Relaxed structures: amorphous SiO2/HfO2 with an oxide layer of 50% Li and 50% Y

Each slab has the added oxide between SiO2 below and HfO2 above. Learned potentials melted, quenched and relaxed it. DFT then relaxed only its middle, for up to 12 steps.

A slab (Hf24Li4O104Si24Y4), relaxed in r2SCAN:
160
Lattice="10.5 0 0 0 10.5 0 0 0 28" pbc="T T F"
O 9.89 1.242 5.018
O 2.17 0.05 5.059
O 4.675 0.869 5.084
O 7.197 1.579 5.261
O 4.207 8.718 5.42
O 5.341 3.475 5.539
Si 0.76 0.581 5.711
Si 3.661 10.243 5.689
Si 5.706 1.906 5.804
O 4.379 6.017 5.798
O 2.787 3.875 5.9
Si 8.631 1.666 6.011
Si 4.265 4.461 6.253
Si 4.683 7.5 6.411
O 0.191 9.733 6.418
O 1.183 1.843 6.637
O 8.65 3.185 6.6
O 0.354 4.46 6.569
O 6.298 7.531 6.672
Si 1.56 3.396 6.848
O 8.454 5.859 6.975
Si 9.352 4.511 7.204
O 8.646 0.603 7.254
O 3.704 10.429 7.314
O 5.608 1.663 7.421
Si 7.62 7.162 7.559
O 8.622 8.437 7.556
Si 9.533 9.768 7.561
O 3.813 7.754 7.767
O 4.452 4.374 7.877
Si 4.726 0.668 8.344
O 2.054 3.38 8.393
O 9.582 4.357 8.8
Si 3.262 4.354 9.039
O 7.333 6.753 9.06
O 10.083 9.783 9.062
O 5.872 10.316 9.115
O 2.864 5.922 9.299
Si 3.76 7.295 9.336
O 3.615 1.241 9.388
Li 0.166 8.065 10.042
O 3.205 8.601 10.14
Si 10.234 4.831 10.22
O 5.084 6.888 10.189
O 6.405 4.569 10.262
Si 6.566 6.193 10.342
O 3.93 3.621 10.356
O 1.313 4.144 10.497
O 10.186 6.393 10.483
Si 6.38 0.338 10.576
O 0.218 1.097 10.614
Si 9.641 10.353 10.579
O 7.999 0.189 10.681
Hf 2.095 1.699 10.699
O 6.006 1.919 10.766
Si 5.479 3.443 10.981
O 9.943 9.091 11.481
Si 3.704 9.375 11.529
O 5.396 9.839 11.532
O 2.819 0.205 11.716
O 9.823 4.104 11.665
O 7.257 6.741 11.675
Si 0.926 4.069 12.144
O 5.38 3.753 12.531
O 1.587 2.628 12.568
O 3.664 8.299 12.706
Y 9.407 7.249 12.758
O 1.567 5.251 12.965
Y 5.901 7.891 13.023
O 4.867 6.101 13.716
Si 5.406 4.585 13.937
O 0.856 8.054 13.924
O 9.432 5.583 13.978
O 10.216 0.025 14.147
O 7.804 8.171 14.148
Y 2.605 6.628 14.151
O 9.323 2.446 14.326
O 6.818 4.422 14.656
O 2.214 10.288 14.657
Y 1.226 2.041 14.821
O 4.107 3.941 14.753
O 5.364 9.144 14.757
Si 0.804 9.428 14.761
Si 9.185 0.996 15.057
O 5.237 1.518 15.086
O 7.733 0.415 15.243
Hf 8.803 4.287 15.219
Hf 4.072 10.361 15.589
Si 4.381 2.697 15.76
O 0.48 3.856 15.764
Hf 7.103 8.995 15.818
O 3.012 1.869 16.124
O 2.092 6.322 16.299
O 0.473 9.104 16.331
O 10.185 1.111 16.369
Li 6.738 1.698 16.477
O 6.368 7.38 16.808
O 8.239 3.164 16.884
O 9.558 5.97 16.853
Li 1.871 8.028 17.002
O 3.287 9.215 16.995
O 5.07 3.237 17.104
Hf 0.878 5.069 17.198
O 5.624 10.328 17.256
O 8.294 9.719 17.496
Hf 10.319 10.195 17.969
O 2.115 3.734 18.188
O 1.7 0.278 18.519
Hf 5.974 6.729 18.612
Li 1.159 2.152 18.665
Hf 3.93 3.386 18.732
Hf 9.017 6.664 18.691
Hf 3.574 10.181 18.728
Hf 8.385 2.986 18.789
O 7.443 5.35 18.754
Hf 6.844 10.013 18.86
O 7.17 1.497 18.994
O 9.914 1.599 19.093
O 10.222 8.402 19.071
O 4.423 1.434 19.212
O 10.186 5.004 19.16
O 4.761 5.099 19.225
O 7.416 8.016 19.176
O 4.936 8.642 19.253
O 3.503 3.214 20.872
O 8.754 3.207 20.868
O 3.496 6.723 20.876
O 8.748 6.717 20.869
O 3.494 10.221 20.873
O 8.745 10.218 20.867
O 0.782 3.215 21.061
O 6.031 3.216 21.061
O 0.774 6.717 21.068
O 6.023 6.718 21.07
O 0.772 10.218 21.067
O 6.022 10.216 21.069
Hf 4.91 1.467 21.356
Hf 10.16 1.467 21.353
Hf 4.914 4.965 21.357
Hf 10.165 4.963 21.352
Hf 4.907 8.469 21.362
Hf 10.159 8.468 21.354
Hf 2.247 3.215 22.455
Hf 7.499 3.212 22.452
Hf 2.245 6.717 22.458
Hf 7.498 6.715 22.454
Hf 2.243 10.218 22.458
Hf 7.495 10.216 22.454
O 3.538 1.468 22.83
O 8.788 1.462 22.827
O 3.542 4.966 22.826
O 8.793 4.962 22.82
O 3.537 8.473 22.834
O 8.789 8.467 22.824
O 1.096 1.471 22.883
O 6.348 1.469 22.882
O 1.101 4.965 22.881
O 6.354 4.963 22.882
O 1.096 8.468 22.881
O 6.349 8.466 22.884

A slab (Hf24Li4O104Si24Y4), relaxed in r2SCAN:
160
Lattice="10.5 0 0 0 10.5 0 0 0 28" pbc="T T F"
O 2.688 8.373 5.1
O 5.634 8.903 5.14
O 8.114 7.74 5.197
O 8.917 5.226 5.432
O 0.233 7.231 5.421
O 9.83 2.774 5.645
O 7.098 3.295 5.848
O 2.514 5.866 5.77
Si 4.132 8.754 5.802
O 1.936 1.716 5.92
Si 9.237 6.753 5.86
Si 1.753 7.309 5.947
Si 7.04 8.724 5.944
O 4.581 2.198 6.11
Si 8.638 3.799 6.145
O 4.945 4.82 6.09
O 7.721 10.191 6.163
O 3.812 10.216 6.41
O 10.269 0.332 6.516
Si 0.407 1.832 6.472
Si 5.612 3.394 6.514
Si 3.354 1.25 6.621
Si 3.883 5.871 6.665
O 4.424 7.41 6.69
Si 8.854 0.055 7.276
O 9.16 6.843 7.483
O 6.888 8.104 7.466
O 1.863 7.658 7.567
O 8.757 3.938 7.772
O 0.353 2.418 8.01
O 8.46 1.379 8.126
O 5.71 3.415 8.118
O 3.043 1.366 8.19
O 3.432 5.638 8.22
Si 8.254 7.881 8.337
O 9.001 9.326 8.32
Si 9.342 2.672 8.604
Si 2.546 6.866 8.845
O 3.704 7.834 9.516
Si 3.134 1.987 9.701
Si 5.525 3.748 9.681
O 5.817 5.362 9.738
O 7.814 7.284 9.764
O 3.931 3.394 9.916
O 1.546 6.581 10.044
Li 6.621 1.104 10.062
O 9.555 2.74 10.224
O 1.646 2.185 10.278
O 3.885 0.884 10.578
O 6.494 2.866 10.572
Si 6.722 6.391 10.587
Si 0.515 3.068 11.002
O 0.742 4.629 10.981
Si 4.096 7.74 11.068
O 6.141 10.316 11.248
O 5.67 7.39 11.332
Si 1.591 5.905 11.635
Si 4.647 0.034 11.718
O 7.523 5.54 11.704
O 3.244 6.551 11.832
O 3.785 9.122 11.826
Li 7.647 2.732 12.016
Li 7.435 9.58 12.313
O 0.596 6.973 12.403
O 0.487 2.564 12.549
O 9.375 9.043 12.997
O 7.998 1.155 13.075
O 1.983 4.953 13.09
O 4.332 0.601 13.216
Si 7.483 5.515 13.317
Si 0.228 8.204 13.34
Y 10.208 0.663 13.418
O 1.364 9.376 13.385
O 8.38 4.146 13.636
O 5.983 5.193 13.889
O 8.122 6.841 13.893
Y 3.807 5.947 13.987
O 6.816 9.537 14.21
Hf 1.737 3.307 14.32
Hf 3.082 10.045 14.323
Si 7.399 0.6 14.489
O 1.809 1.236 14.527
O 3.985 8.122 14.485
O 3.654 3.806 14.725
O 10.46 7.829 14.939
O 9.979 2.344 14.976
Si 9.174 3.746 14.999
Hf 8.361 8.452 15.113
O 8.848 0.057 15.216
O 0.038 4.677 15.181
O 6.482 1.683 15.298
Y 5.631 3.863 15.687
Hf 5.252 8.257 16.101
O 4.088 10.052 16.112
O 8.055 3.824 16.198
O 4.702 6.202 16.192
O 7.178 7.153 16.285
O 1.847 3.097 16.515
O 1.589 9.762 16.486
O 2.004 6.387 16.621
Li 5.553 0.721 16.719
Y 0.47 1.241 16.684
O 6.649 9.683 16.715
Hf 0.647 8 16.931
Hf 0.671 4.776 17.148
O 9.265 8.732 17.141
O 9.956 6.313 17.622
O 4.45 4.194 17.679
O 9.221 1.038 17.83
Hf 3.56 6.129 17.9
O 4.222 8.12 17.878
O 4.227 1.188 18.01
O 10.089 3.404 17.972
Hf 8.007 6.516 18.028
Hf 3.076 9.951 18
Hf 7.939 10.012 18.131
Hf 3.134 2.78 18.191
Hf 8.225 2.837 18.155
O 1.754 1.123 18.557
O 6.924 1.291 18.63
O 2.059 4.713 18.639
O 7.24 4.716 18.561
O 1.683 8.324 18.623
O 7.143 8.143 18.741
O 3.041 2.942 20.262
O 8.292 2.934 20.264
O 3.047 6.434 20.262
O 8.296 6.436 20.261
O 3.046 9.932 20.264
O 8.295 9.934 20.263
O 0.516 2.935 20.459
O 5.766 2.935 20.458
O 0.522 6.437 20.453
O 5.771 6.436 20.461
O 0.519 9.935 20.459
O 5.769 9.934 20.455
Hf 1.632 1.186 20.748
Hf 6.883 1.185 20.748
Hf 1.635 4.686 20.746
Hf 6.883 4.685 20.747
Hf 1.639 8.186 20.747
Hf 6.888 8.185 20.748
Hf 4.296 2.935 21.845
Hf 9.546 2.934 21.847
Hf 4.3 6.435 21.847
Hf 9.553 6.435 21.843
Hf 4.303 9.933 21.846
Hf 9.55 9.933 21.847
O 3.006 1.191 22.216
O 8.255 1.186 22.22
O 3.003 4.688 22.222
O 8.256 4.688 22.218
O 3.011 8.184 22.221
O 8.262 8.187 22.221
O 0.196 1.184 22.275
O 5.446 1.183 22.271
O 0.197 4.686 22.269
O 5.445 4.684 22.272
O 0.203 8.184 22.27
O 5.452 8.187 22.273

A slab (Hf24Li4O104Si24Y4), relaxed in r2SCAN:
160
Lattice="10.5 0 0 0 10.5 0 0 0 28" pbc="T T F"
O 8.064 9.692 5.23
O 6.904 7.275 5.471
O 8.141 2.042 5.671
O 1.685 6.778 5.741
O 9.667 7.594 5.745
O 1.143 9.414 5.735
O 4.306 6.373 5.867
Si 8.178 8.204 5.935
O 1.596 1.596 6.048
O 2.412 4.269 6.109
Si 8.206 0.493 6.224
Si 0.683 7.931 6.269
O 10.346 3.455 6.423
Si 2.838 5.842 6.394
Si 5.647 7.048 6.523
Si 0.858 0.258 6.616
O 9.749 0.4 6.739
Si 1.409 3.101 6.682
Si 8.802 3.103 6.748
O 8.108 4.556 6.922
O 6.993 0.261 7.319
O 5.395 8.51 7.252
O 7.948 8.412 7.556
O 6.148 6.028 7.671
O 0.767 7.976 7.899
O 2.857 6.079 7.988
Si 6.639 9.309 7.988
O 8.52 2.298 8.144
O 1.36 10.481 8.139
Si 7.375 5.182 8.24
O 1.627 2.932 8.269
O 8.434 6.105 9.034
Si 0.899 9.18 8.99
O 6.852 3.969 9.174
Si 7.863 2.772 9.55
Si 3.029 5.717 9.541
O 6.152 9.545 9.507
Si 2.206 2.985 9.768
O 3.347 4.115 9.801
O 2.155 8.836 9.998
O 10.173 9.492 9.999
O 4.406 6.36 10.115
O 2.846 1.611 10.337
O 1.701 6.104 10.27
O 7.126 1.635 10.412
O 8.944 3.427 10.572
Si 8.249 6.625 10.557
O 7.91 8.195 10.657
O 1.039 3.434 10.845
Si 6.553 8.998 10.973
O 6.877 5.852 11.075
O 10.133 1.248 11.286
Si 5.372 6.403 11.374
Si 10.164 2.82 11.481
O 9.382 6.135 11.523
Si 10.211 10.142 11.509
Si 2.432 8.989 11.59
O 5.547 7.979 11.717
Si 3.486 1.201 11.782
O 3.648 10.085 11.826
Si 6.544 1.34 11.895
O 5.001 1.896 11.929
O 6.571 10.217 12.049
Y 0.891 5.717 12.15
Li 8.328 4.7 12.163
O 1.177 9.88 12.186
O 2.533 7.635 12.443
O 9.135 9.662 12.533
O 4.983 5.645 12.748
O 9.983 3.472 12.936
O 2.755 1.88 13.039
O 7.307 1.864 13.196
Y 4.008 3.74 13.589
O 2.325 4.888 13.617
O 7.535 4.716 13.817
Li 1.774 0.243 13.948
O 0.211 6.689 14.034
O 7.943 7.452 14.189
Y 8.057 9.951 14.312
Hf 6.306 6.178 14.411
Hf 8.361 3.059 14.626
Li 1.216 3.397 14.559
Y 2.723 7.056 14.589
Si 9.449 7.278 14.807
O 4.973 7.698 14.9
O 9.096 1.146 15.095
O 2.272 9.089 15.092
O 4.955 4.839 15.212
O 9.771 8.803 15.339
O 1.745 1.213 15.653
O 10.053 3.447 15.707
O 7.21 3.334 16.188
O 2.092 3.964 16.316
O 9.409 6.479 16.297
O 7.137 9.583 16.391
Hf 10.42 1.427 16.641
O 6.595 6.423 16.575
O 1.481 6.62 16.649
Hf 2.587 10.211 16.622
O 4.702 10.454 16.587
Hf 5.531 8.369 16.74
Hf 5.733 4.377 17.046
Hf 0.295 4.831 16.983
O 4.688 2.654 17.153
Hf 0.116 8.213 17.196
O 3.656 8.164 17.437
O 0.697 10.112 17.361
Si 4.8 1.132 17.726
O 8.956 1.036 18.006
O 0.703 2.622 18.041
Hf 2.686 3.263 18.05
O 3.956 5.01 18.06
O 3.249 1.13 18.276
O 9.285 4.949 18.335
Hf 7.947 6.393 18.274
O 8.973 8.299 18.294
Hf 7.773 10.033 18.277
Hf 2.723 6.608 18.362
O 6.128 0.923 18.624
O 6.397 8.254 18.645
O 1.451 4.936 18.732
O 6.591 4.95 18.758
O 1.241 7.998 18.809
Li 9.052 3.035 18.958
O 2.45 3.041 20.392
O 7.706 3.037 20.4
O 2.455 6.536 20.392
O 7.706 6.531 20.397
O 2.45 10.034 20.391
O 7.7 10.04 20.399
O 5.176 3.037 20.585
O 10.426 3.041 20.596
O 5.178 6.537 20.593
O 10.427 6.54 20.589
O 5.174 10.039 20.594
O 10.42 10.037 20.584
Hf 1.036 1.287 20.872
Hf 6.291 1.289 20.883
Hf 1.041 4.791 20.877
Hf 6.293 4.786 20.88
Hf 1.04 8.29 20.874
Hf 6.288 8.288 20.88
Hf 3.703 3.036 21.976
Hf 8.954 3.038 21.987
Hf 3.702 6.536 21.98
Hf 8.956 6.537 21.982
Hf 3.7 10.037 21.978
Hf 8.954 10.036 21.98
O 2.403 1.287 22.345
O 2.407 8.289 22.349
O 4.845 1.291 22.404
O 7.656 1.291 22.359
O 10.098 1.283 22.4
O 2.405 4.792 22.355
O 4.847 4.783 22.399
O 7.657 4.787 22.358
O 10.1 4.792 22.405
O 4.848 8.286 22.404
O 7.659 8.287 22.35
O 10.101 8.29 22.402

A slab (Hf24Li4O104Si24Y4), relaxed in r2SCAN:
160
Lattice="10.5 0 0 0 10.5 0 0 0 29" pbc="T T F"
O 3.106 8.949 5.491
O 0.48 10.253 5.52
O 5.95 8.423 5.642
O 4.925 0.256 5.972
O 8.492 9.428 6.079
O 8.967 1.576 6.22
Si 4.584 9.181 6.169
Si 1.683 9.349 6.214
O 7.892 6.78 6.317
Si 9.61 0.079 6.398
Si 7.364 8.308 6.486
O 0.907 7.991 6.607
O 6.48 2.259 6.735
O 8.209 4.13 6.91
O 10.202 5.732 7.03
Si 8.014 2.541 7.142
Si 5.309 1.259 7.176
Si 8.597 5.654 7.261
O 3.987 2.076 7.544
O 2.145 10.183 7.526
Si 0.682 6.831 7.686
O 4.511 8.769 7.763
O 10.131 0.107 7.956
O 2.105 6.207 8.057
O 7.072 8.589 8.07
O 5.833 0.377 8.438
Si 1.116 0.447 8.519
O 1.533 2.036 8.504
O 8.243 2.182 8.714
Si 3.064 2.583 8.742
Si 5.747 9.278 8.708
O 3.358 4.165 8.81
O 8.265 6.064 8.811
O 0.012 7.313 9.09
Si 2.675 5.5 9.377
Si 9.205 6.768 9.948
O 1.21 0.042 10.077
O 3.581 1.842 10.098
O 3.619 6.585 10.119
Si 8.239 2.61 10.244
O 5.625 8.869 10.213
O 9.713 3.304 10.489
O 1.633 4.972 10.493
O 7.055 3.662 10.669
O 8.519 7.983 10.771
O 9.496 5.718 11.186
O 8.122 1.369 11.292
O 5.154 5.233 11.585
Si 1.254 0.081 11.699
Si 3.834 1.615 11.681
Si 4.129 6.49 11.654
Si 9.848 4.259 11.803
Si 5.404 9.232 11.761
O 4.659 0.12 11.923
Si 5.955 3.848 11.858
Si 2.082 4.647 12.029
O 5.171 2.48 12.103
O 1.452 9.11 12.233
O 10.446 0.854 12.303
O 2.939 3.353 12.258
O 4.59 7.894 12.268
Si 8.04 8.036 12.337
O 2.466 0.972 12.396
O 6.858 9.166 12.495
Si 9.032 1.525 12.642
O 2.859 5.997 12.606
O 7.4 6.576 12.688
O 0.641 4.575 12.753
O 9.104 3.223 12.891
O 6.605 4.138 13.332
O 9.177 8.366 13.402
Si 6.866 5.654 13.884
Y 0.807 8.07 13.936
O 8.438 1.098 14.062
Li 3.3 3.34 14.09
O 5.595 6.345 14.549
Li 8.388 9.717 14.609
O 7.987 5.31 15.003
O 2.974 8.267 14.999
Y 2.619 0.046 15.132
O 0.624 9.8 15.231
O 3.521 1.985 15.308
Y 8.378 2.969 15.265
O 3.304 4.758 15.48
Hf 3.967 6.647 15.541
O 0.154 6.748 15.557
Li 1.243 5.013 15.685
O 10.367 3.706 15.874
O 7.735 8.346 15.971
Hf 8.852 6.741 16.171
O 6.206 2.868 16.403
Hf 4.16 3.25 16.705
O 4.461 7.187 17.332
Y 0.204 9.372 17.396
O 2.202 10.475 17.414
O 5.29 9.799 17.513
O 8.71 10.489 17.463
O 8.701 2.663 17.558
O 1.622 5.012 17.632
O 8.6 5.221 17.648
Hf 10.423 3.966 17.823
O 5.257 4.728 17.787
Hf 7.13 9.194 17.804
O 9.315 7.731 18.009
Hf 7.002 3.66 18.129
O 1.729 7.903 18.064
Hf 3.546 8.971 18.222
O 3.276 2.404 18.258
O 6.84 7.487 18.886
O 0.308 2.387 18.974
Hf 8.801 1.147 19.119
Hf 1.983 1.181 19.155
Hf 1.944 6.244 19.188
Hf 5.14 6.235 19.169
Hf 8.585 6.444 19.325
O 7.017 2.235 19.397
Li 5.573 0.912 19.481
O 0.131 10.394 19.506
O 10.469 5.391 19.604
O 7.323 10.18 19.613
O 3.515 5.074 19.719
O 7.04 5.092 19.706
O 3.687 7.601 19.663
O 3.482 10.348 19.698
O 1.823 1.025 21.323
O 5.324 1.025 21.326
O 8.824 1.026 21.326
O 1.825 6.277 21.332
O 5.324 6.273 21.329
O 8.828 6.277 21.329
O 1.828 3.749 21.521
O 5.326 3.746 21.523
O 8.827 3.75 21.526
O 1.827 8.998 21.524
O 5.328 8.996 21.521
O 8.826 8.998 21.523
Hf 0.077 4.864 21.814
Hf 3.577 4.863 21.811
Hf 7.077 4.862 21.811
Hf 0.076 10.113 21.807
Hf 3.578 10.11 21.806
Hf 7.078 10.112 21.809
Hf 1.827 2.274 22.909
Hf 5.326 2.274 22.912
Hf 8.827 2.274 22.912
Hf 1.826 7.527 22.916
Hf 5.326 7.525 22.913
Hf 8.826 7.526 22.913
O 0.076 0.979 23.279
O 3.576 0.979 23.277
O 7.077 0.978 23.283
O 0.079 3.42 23.336
O 3.576 3.42 23.337
O 7.075 3.42 23.338
O 0.075 6.231 23.287
O 3.578 6.229 23.285
O 7.077 6.23 23.282
O 0.076 8.673 23.336
O 3.578 8.671 23.337
O 7.075 8.671 23.337

A slab (Hf24Li4O104Si24Y4), relaxed in r2SCAN:
160
Lattice="10.5 0 0 0 10.5 0 0 0 28" pbc="T T F"
O 5.563 3.87 5.05
O 8.309 4.967 5.064
O 2.836 3.386 5.284
O 0.028 6.51 5.323
O 0.514 9.245 5.439
O 0.252 3.848 5.547
O 1.137 1.319 5.742
Si 7.028 4.199 5.752
Si 9.777 5.136 5.786
O 6.629 0.207 5.944
Si 4.324 3.213 5.926
O 9.182 0.542 5.963
O 7.637 2.713 5.96
Si 1.472 2.885 6.021
O 4.456 1.588 6.055
O 4.326 9.26 6.103
Si 0.607 7.782 6.154
Si 0.201 0.11 6.275
Si 5.103 0.162 6.496
Si 7.81 1.194 6.46
O 2.194 7.564 6.472
O 6.644 5.121 7.047
Si 3.623 8.075 7.043
O 4.365 4.037 7.349
O 4.559 6.758 7.256
O 9.522 5.233 7.373
O 10.154 7.907 7.477
O 1.792 2.909 7.612
Si 5.218 5.362 7.815
O 0.399 10.289 7.896
O 5.194 0.178 8.104
O 7.838 1.337 8.062
O 3.38 8.829 8.468
Si 10.381 8.952 8.709
Si 9.657 4.881 8.948
Si 1.891 3.385 9.156
Si 7.573 2.344 9.32
O 8.766 3.515 9.347
O 0.715 4.512 9.314
Si 4.297 9.901 9.256
O 5.32 5.374 9.398
O 6.061 2.891 9.456
O 8.956 8.863 9.508
O 3.376 3.694 9.695
O 1.037 8.492 9.681
O 9.193 6.142 9.842
O 3.39 0.435 10.092
Si 4.95 3.957 10.137
O 1.473 2.156 10.172
O 5.126 9.068 10.355
Si 8.683 7.56 10.503
O 7.967 1.47 10.67
O 7.098 7.406 10.752
Si 2.488 1.22 11.184
Y 10.106 1.943 11.518
Si 6.125 8.482 11.472
O 5.1 4.078 11.681
Y 0.994 8.545 11.735
O 1.206 0.343 11.796
O 9.435 7.894 11.892
O 7.066 9.701 11.957
Si 7.418 0.761 12.144
O 0.277 3.777 12.227
O 3.222 1.889 12.406
O 1.196 6.415 12.605
O 6.218 1.556 12.733
O 5.389 7.79 12.738
O 8.847 0.834 12.914
Si 0.351 5.09 13.092
O 2.309 8.748 13.435
Y 5.01 3.088 13.527
Li 1.979 0.066 13.735
O 9.409 5.469 13.692
Li 9.28 7.352 13.658
O 5.703 5.414 14.076
Si 5.496 7.014 14.183
O 1.482 4.881 14.377
Hf 2.027 7.134 14.418
Li 9.261 10.284 14.373
O 0.18 7.722 14.948
O 0.456 0.047 14.981
Y 7.76 5.159 15.02
O 4.065 7.35 14.977
O 6.885 7.484 14.972
O 6.903 3.132 15.077
O 3.266 2.948 15.152
O 0.511 2.661 15.258
Si 1.819 3.626 15.329
Si 0.515 1.201 16.032
O 2.002 6.635 16.576
O 8.776 6.616 16.713
O 5.236 1.469 16.827
O 8.841 9.176 16.841
O 1.903 4.008 16.914
O 8.607 4.038 16.891
Hf 0.105 7.968 16.902
O 1.984 9.048 16.943
O 5.396 9.174 16.925
O 1.875 1.285 16.982
Hf 6.884 2.816 17.018
O 5.454 6.637 16.994
O 5.229 3.985 17.056
Hf 3.749 7.794 17.121
Hf 7.109 7.863 17.115
O 9.833 1.277 17.17
Hf 3.641 2.642 17.322
Li 10.212 3.156 17.368
Hf 5.439 0.081 18.344
O 7.264 1.196 18.259
Hf 1.806 5.387 18.424
Hf 8.866 5.355 18.425
Hf 8.83 10.445 18.4
Hf 5.39 5.354 18.525
O 0.147 6.615 18.453
Hf 2.094 10.35 18.456
O 3.665 1.173 18.742
O 3.559 6.479 18.655
O 7.186 6.53 18.715
O 0.171 9.483 18.814
O 3.54 3.947 18.931
O 7.064 3.974 18.91
O 0.101 4.091 18.928
O 3.705 9.154 18.866
O 7.152 9.224 18.86
O 1.882 5.157 20.568
O 5.381 5.156 20.568
O 8.884 5.162 20.575
O 1.873 10.407 20.555
O 5.378 10.405 20.554
O 8.877 10.408 20.555
O 1.877 2.63 20.76
O 5.38 2.63 20.757
O 8.88 2.634 20.763
O 1.882 7.877 20.752
O 5.38 7.875 20.753
O 8.881 7.88 20.761
Hf 3.63 3.745 21.049
Hf 0.132 8.996 21.037
Hf 3.631 8.994 21.035
Hf 7.129 8.993 21.039
Hf 0.13 3.748 21.056
Hf 7.13 3.748 21.054
Hf 1.877 1.155 22.143
Hf 5.378 1.155 22.142
Hf 8.877 1.155 22.144
Hf 1.883 6.411 22.15
Hf 5.381 6.409 22.151
Hf 8.883 6.412 22.157
O 0.138 5.115 22.532
O 3.633 5.114 22.523
O 7.131 5.114 22.529
O 0.125 10.361 22.512
O 3.628 10.362 22.506
O 7.127 10.361 22.511
O 0.128 2.302 22.578
O 3.628 2.303 22.572
O 7.127 2.303 22.576
O 0.135 7.558 22.57
O 3.631 7.559 22.571
O 7.129 7.557 22.572

A slab (Hf24Li4O104Si24Y4), relaxed in r2SCAN:
160
Lattice="10.5 0 0 0 10.5 0 0 0 28" pbc="T T F"
O 8.124 0.929 5.105
O 7.974 6.078 5.249
O 9.106 3.44 5.305
O 7.489 8.835 5.322
O 5.513 0.102 5.418
O 0.269 1.223 5.377
Si 9.298 1.867 5.743
Si 7.098 10.354 5.767
O 2.879 0.58 5.917
O 4.642 2.486 6.01
Si 8.251 4.642 6.027
O 5.643 7.14 6.042
Si 7.268 7.373 6.002
O 6.774 4.021 6.227
O 1.047 9.253 6.182
Si 1.318 0.357 6.297
Si 4.408 0.924 6.301
O 4.247 4.987 6.264
O 2.831 7.26 6.361
Si 5.257 3.793 6.696
Si 4.265 6.544 6.684
Si 1.547 7.996 7.088
O 7.22 0.104 7.379
O 9.171 1.807 7.363
O 9.016 5.047 7.417
O 0.276 7.023 7.37
O 8.074 7.434 7.436
O 1.049 0.831 7.834
O 4.71 0.629 7.891
Si 9.333 6.546 7.991
O 5.75 8.758 8.195
O 5.366 3.629 8.309
O 4.401 6.579 8.306
Si 6.03 10.327 8.432
Si 10.263 1.562 8.515
O 2.059 8.61 8.495
O 0.137 3.11 8.753
O 2.837 3.448 8.868
Si 5.113 7.711 9.211
Si 4.281 3.72 9.536
Si 1.406 3.557 9.588
O 9.405 6.712 9.61
O 9.964 0.616 9.806
O 6.396 0.302 9.929
O 1.254 5.119 9.909
Si 2.526 8.616 10.043
O 4.129 8.656 10.09
O 6.162 7.011 10.243
O 4.378 5.157 10.316
O 1.825 9.914 10.716
O 1.302 2.59 10.867
O 4.144 2.772 10.869
O 2.247 7.276 10.922
Si 0.235 10.253 10.96
Si 9.61 7.215 11.146
O 10.084 8.775 11.145
Si 1.69 5.814 11.288
Si 5.505 5.852 11.267
Si 6.523 0.54 11.589
O 6.575 4.68 11.603
O 6.635 2.115 11.946
O 0.235 6.237 11.947
O 8.383 6.941 12.121
O 7.851 10.257 12.094
O 2.527 4.716 12.171
O 0.272 0.686 12.319
Si 3.469 3.318 12.274
O 5.302 10.254 12.315
Si 0.928 2.211 12.406
O 5.011 6.711 12.508
Y 6.669 8.367 12.476
Si 6.325 3.482 12.75
O 2.508 2.16 12.973
O 0.032 3.286 13.126
O 4.746 3.572 13.213
Li 3.539 10.498 13.268
Y 9.042 4.929 13.351
Li 9.182 10.367 13.534
O 7.292 3.844 13.942
O 6.53 8.028 14.447
Li 1.276 4.588 14.664
O 2.869 9.088 14.711
Y 4.439 7.496 14.806
O 10.138 5.691 14.879
O 9.862 9.258 14.887
O 2.747 5.982 15.004
Y 1.035 7.748 15.004
Li 8.159 7.943 15.32
O 1.213 3.928 16.506
O 1.204 1.015 16.568
O 4.761 8.997 16.611
O 4.686 1.01 16.668
O 8.125 1.033 16.66
O 4.707 3.898 16.66
O 8.19 3.874 16.69
O 4.853 6.376 16.677
O 8.105 6.379 16.69
O 1.178 9.052 16.753
O 8.025 9.069 16.759
Hf 9.858 10.179 16.841
Hf 2.962 5.077 16.907
O 1.071 6.469 16.872
Hf 2.939 10.199 16.863
Hf 9.918 5.068 16.981
Hf 6.469 4.939 17.114
Hf 6.402 10.262 17.135
Hf 1.2 2.369 18.096
Hf 4.626 2.408 18.168
Hf 8.245 2.386 18.176
Hf 4.692 7.669 18.268
Hf 8.133 7.662 18.272
O 2.899 3.507 18.355
O 9.996 3.522 18.362
Hf 1.157 7.749 18.354
O 2.978 8.811 18.396
O 9.872 8.799 18.401
O 6.435 3.483 18.479
O 2.914 0.973 18.588
O 9.928 0.995 18.588
O 2.988 6.256 18.62
O 6.373 8.806 18.594
O 6.417 0.997 18.69
O 6.425 6.223 18.704
O 9.845 6.249 18.706
O 1.169 2.125 20.348
O 4.668 2.132 20.344
O 8.168 2.132 20.346
O 4.669 7.383 20.349
O 1.172 7.375 20.351
O 8.168 7.384 20.352
O 1.171 4.849 20.542
O 4.67 4.857 20.545
O 8.172 4.858 20.54
O 1.169 10.098 20.533
O 4.67 10.105 20.547
O 8.168 10.105 20.545
Hf 2.918 0.719 20.826
Hf 6.419 0.722 20.832
Hf 9.92 0.721 20.827
Hf 2.919 5.97 20.834
Hf 6.421 5.974 20.83
Hf 9.923 5.972 20.833
Hf 1.169 3.381 21.933
Hf 4.668 3.384 21.93
Hf 8.169 3.388 21.929
Hf 1.169 8.636 21.931
Hf 4.668 8.634 21.936
Hf 8.169 8.637 21.936
O 2.918 2.089 22.298
O 6.416 2.094 22.301
O 9.918 2.091 22.3
O 2.922 7.341 22.306
O 6.417 7.343 22.304
O 9.919 7.343 22.304
O 2.917 4.531 22.362
O 6.422 4.534 22.354
O 9.919 4.533 22.359
O 2.914 9.783 22.357
O 6.419 9.785 22.363
O 9.923 9.786 22.356
